Fr2NbSeI3Cl2 (Cm)

Fr2NbSeI3Cl2 was built from Fr2NbSeBr5 (I4mm; itself a constructed crystal) by replacing Br by Cl, then replacing 60% of the Cl by I in an ordered pattern.

r2SCAN: meta-GGA DFT (our DFT code), gave the structure
HSE06: hybrid DFT (our DFT code), at the r2SCAN geometry
PBEsol: plane-wave DFT (our DFT code), relaxed for itself

Computing times, on virtual CPUs of a shared Intel Xeon server
Method | k-points | One run
r2SCAN (our DFT code) | 5×5×5 | 3.5 min on 2 CPUs
PBEsol (our DFT code) | 5×5×5 | 3.5 min on 1 CPU
MN15-L (VASP) | 5×5×5 | not given
r2SCAN+D3(BJ)-ATM (our DFT code) | 5×5×5 | 3.9 min on 1 CPU
HSE06 (our DFT code) | 3×3×3 | 2.1 min on 2 CPUs
DSH (our DFT code) | 3×3×3 | 4.4 min on 2 CPUs
One run is the wall time to compute the 9-atom cell from scratch, at fixed geometry with those k-points, plus any analysis of its bands, orbitals and charges, which differs between methods. One run of DSH (our DFT code) leaves out the run for its permittivity.

Spin-orbit coupling is left out of the properties listed below, though the crystal holds I. The formation energy's elemental references include the I2 molecule.

Property | r2SCAN | HSE06 | PBEsol
Band gap (eV) | 1.18 | 1.80 | 0.78
Formation energy (eV/atom) | −1.476 | n/a | −1.291
Volume per atom (Å³) | 40.58 | n/a | 37.61
Harmonic-mean electron mass (m_e) | 1.378 | n/a | n/a
Harmonic-mean hole mass (m_e) | 0.78 | n/a | n/a

In r2SCAN the gap is indirect; the valence edge is mainly I p; the conduction edge is mainly Nb d. The hybrid DSH in our DFT code disagrees on the band gap, giving 2.83 eV.

At 0 K, r2SCAN finds a vibration that is very soft or unstable. Its r2SCAN energy of mixing from Fr2NbSeCl5 and Fr2NbSeI5 in the I4mm structure is +18 meV/atom.

{"space_group": "Cm (No. 8)", "abc_angstrom": [11.467, 11.105, 8.109], "angles": [90, 134.98, 90], "sites": [["Se", "2a", 0.0283, 0, 0.0017], ["Cl", "2a", 0.4589, 0, 0.0126], ["Cl", "2a", 0.4682, 0, 0.4368], ["I", "4b", 0.2513, 0.2544, 0.0015], ["I", "2a", 0.0141, 0, 0.5224], ["Nb", "2a", 0.2403, 0, 0.0208], ["Fr", "4b", 0.2502, 0.2529, 0.5014]]}

Nb has 2 Cl at 2.40 to 2.55, 3 I at 2.84 to 2.87 and 1 Se at 2.32 Å.